Relaxed crystal structures

AsTeSe2 (P1), relaxed in rev-vdW-DF2:
{"group": "P1", "cell": {"a": 4.5, "b": 6.431, "c": 9.101, "alpha": 84.79, "beta": 104.34, "gamma": 110.9}, "sites": [["As", "1a", 0, 0, 0], ["As", "1a", 0.4665, 0.5146, 0.7753], ["Te", "1a", 0.1855, -0.0035, 0.4389], ["Te", "1a", 0.2532, 0.6103, 0.3625], ["Se", "1a", -0.0288, 0.3755, 0.5737], ["Se", "1a", 0.1835, 0.4036, -0.0146], ["Se", "1a", 0.4945, 0.906, 0.7889], ["Se", "1a", 0.7202, 1.0166, 0.1983]]}

AsTe2 (C2), relaxed in rev-vdW-DF2:
{"group": "C2", "cell": {"a": 14.536, "b": 4.259, "c": 5.836, "beta": 96.45}, "sites": [["As", "4c", 0.1811, 0, 0.2484], ["Te", "4c", 0.0331, 0.4101, 0.2352], ["Te", "4c", 0.1745, 0.9116, 0.7176]]}

Ge2As2Se5 (P-3m1), relaxed in rev-vdW-DF2:
{"group": "P-3m1", "cell": {"a": 3.88, "c": 15.746}, "sites": [["Ge", "2d", "1/3", "2/3", 0.1075], ["As", "2c", 0, 0, 0.3236], ["Se", "1a", 0, 0, 0], ["Se", "2d", "1/3", "2/3", 0.4137], ["Se", "2d", "1/3", "2/3", 0.7885]]}

GeAs4Se7 (P-3m1), relaxed in rev-vdW-DF2:
{"group": "P-3m1", "cell": {"a": 3.833, "c": 21.683}, "sites": [["Ge", "1a", 0, 0, 0], ["As", "2d", "1/3", "2/3", 0.1594], ["As", "2d", "1/3", "2/3", 0.4194], ["Se", "1b", 0, 0, 0.5], ["Se", "2c", 0, 0, 0.226], ["Se", "2d", "1/3", "2/3", 0.648], ["Se", "2d", "1/3", "2/3", 0.9225]]}
